Relaxed structures: Ti2PSe2

Sheets with different numbers of (0001) layers were taken from layered Ti2PSe2, stacked as in the bulk. Indices refer to the conventional cell of the ordered crystal (R-3m). Each sheet stands free in vacuum, and its atoms and in-plane lattice relaxed.

Ti2PSe2 (R-3m), relaxed in r2SCAN+D3(BJ):
{"group": "R-3m", "cell": {"a": 3.504, "c": 26.677}, "sites": [["P", "3a", 0, 0, 0], ["Se", "6c", 0, 0, 0.2222], ["Ti", "6c", 0, 0, 0.3863]]}

Ti2PSe2 (R-3m), relaxed in rVV10:
{"group": "R-3m", "cell": {"a": 3.555, "c": 26.915}, "sites": [["P", "3a", 0, 0, 0], ["Se", "6c", 0, 0, 0.2217], ["Ti", "6c", 0, 0, 0.3861]]}

A sheet of Ti2PSe2 (R-3m), 1 layer, relaxed in r2SCAN+D3(BJ):
5
Lattice="3.5041 0 0 -1.752 3.0346 0 0 0 19.0098" pbc="T T F"
Se 0 2.023 6.532
Ti 1.752 1.012 8.088
P 0 0 9.505
Ti 0 2.023 10.921
Se 1.752 1.012 12.478

A sheet of Ti2PSe2 (R-3m), 1 layer, relaxed in rVV10:
5
Lattice="3.5475 0 0 -1.7738 3.0723 0 0 0 19.0098" pbc="T T F"
Se 0 2.048 6.492
Ti 1.774 1.024 8.08
P 0 0 9.505
Ti 0 2.048 10.929
Se 1.774 1.024 12.518

A sheet of Ti2PSe2 (R-3m), 2 layers, relaxed in r2SCAN+D3(BJ):
10
Lattice="3.5032 0 0 -1.7516 3.0339 0 0 0 27.9911" pbc="T T F"
Se 0 2.023 6.56
Ti 1.752 1.011 8.118
P 0 0 9.534
Ti 0 2.023 10.95
Se 1.752 1.011 12.5
Se 0 0 15.491
Ti 0 2.023 17.041
P 1.752 1.011 18.457
Ti 0 0 19.873
Se 0 2.023 21.431

A sheet of Ti2PSe2 (R-3m), 2 layers, relaxed in rVV10:
10
Lattice="3.5497 0 0 -1.7748 3.0741 0 0 0 27.9911" pbc="T T F"
Se 0 2.049 6.479
Ti 1.775 1.025 8.068
P 0 0 9.492
Ti 0 2.049 10.916
Se 1.775 1.025 12.501
Se 0 0 15.49
Ti 0 2.049 17.075
P 1.775 1.025 18.499
Ti 0 0 19.923
Se 0 2.049 21.513

A sheet of Ti2PSe2 (R-3m), 3 layers, relaxed in r2SCAN+D3(BJ):
15
Lattice="3.5025 0 0 -1.7512 3.0332 0 0 0 36.9724" pbc="T T F"
Se 0 2.022 6.573
Ti 1.751 1.011 8.131
P 0 0 9.547
Ti 0 2.022 10.964
Se 1.751 1.011 12.515
Se 0 0 15.519
Ti 0 2.022 17.071
P 1.751 1.011 18.486
Ti 0 0 19.901
Se 0 2.022 21.453
Se 1.751 1.011 24.458
Ti 0 0 26.008
P 0 2.022 27.425
Ti 1.751 1.011 28.841
Se 0 0 30.399

A sheet of Ti2PSe2 (R-3m), 3 layers, relaxed in rVV10:
15
Lattice="3.5508 0 0 -1.7754 3.0751 0 0 0 36.9724" pbc="T T F"
Se 0 2.05 6.472
Ti 1.775 1.025 8.062
P 0 0 9.485
Ti 0 2.05 10.91
Se 1.775 1.025 12.493
Se 0 0 15.478
Ti 0 2.05 17.064
P 1.775 1.025 18.486
Ti 0 0 19.909
Se 0 2.05 21.494
Se 1.775 1.025 24.479
Ti 0 0 26.063
P 0 2.05 27.488
Ti 1.775 1.025 28.91
Se 0 0 30.5
